Crystal record: Mg2Pd2Ag3Au9 (C2)

Mg2Pd2Ag3Au9 was built from MgPdAu6 (I4/mmm; itself a constructed crystal) by replacing 25% of the Au by Ag in an ordered pattern.

Method
VASP relaxed the cell in r2SCAN, with PBE PAW potentials (Mg, Pd, Ag, Au), a 450 eV cutoff, Gaussian smearing of 0.1 eV. A copy was also relaxed with PBEsol (VASP) and the machine-learned potential PET-OMat-S.

Computing times, on virtual CPUs of a shared Intel Xeon server
Method | k-points | One run
r2SCAN (VASP) | 6×6×6 | 2.7 min on 12 CPUs
PBEsol (VASP) | 6×6×6 | 3.2 min on 6 CPUs
PET-OMat-S | n/a | under 1 s on 1 CPU
One run is the wall time to compute the 16-atom cell from scratch, at fixed geometry with those k-points, plus any analysis of its bands, orbitals and charges, which differs between methods.

The density of states is a broadened average over interpolated bands, and can be 20% or more from the value at the Fermi level itself.

Structure
Monoclinic, C2 (No. 5), with a = 5.693 Å, b = 16.812 Å, c = 5.700 Å, β = 90.2°
Mg 4c (0.247, 0.2494, 0.247)
Pd 4c (0.247, 0.7503, 0.253)
Au 4c (0.251, 0.5028, 0.248), 4c (0.249, 0.4965, 0.748), 2b (0, 0.1304, 1/2), 2a (0, 0.6304, 0), 2b (0, 0.8685, 1/2), 2a (0, 0.3694, 0), 2a (0, 0.1311, 0)
Ag 2b (0, 0.3733, 1/2), 2a (0, 0.8728, 0), 2b (0, 0.6263, 1/2)

Properties
Property | r2SCAN | PBEsol | PET-OMat-S
Formation energy (eV/atom) | −0.251 | −0.243 | −0.260
Volume per atom (Å³) | 17.05 | 16.52 | 17.45
Bulk modulus (GPa) | n/a | n/a | 115
Density of states within 0.4 eV of E_F (states/eV per atom) | 0.32 | 0.34 | n/a

It has no band gap in r2SCAN.

Stability
At 0 K, PET-OMat-S finds no imaginary vibration in a supercell of 64 atoms. Its r2SCAN energy of mixing from MgPdAu6 and MgPdAg6 in the I4/mmm structure is −16 meV/atom.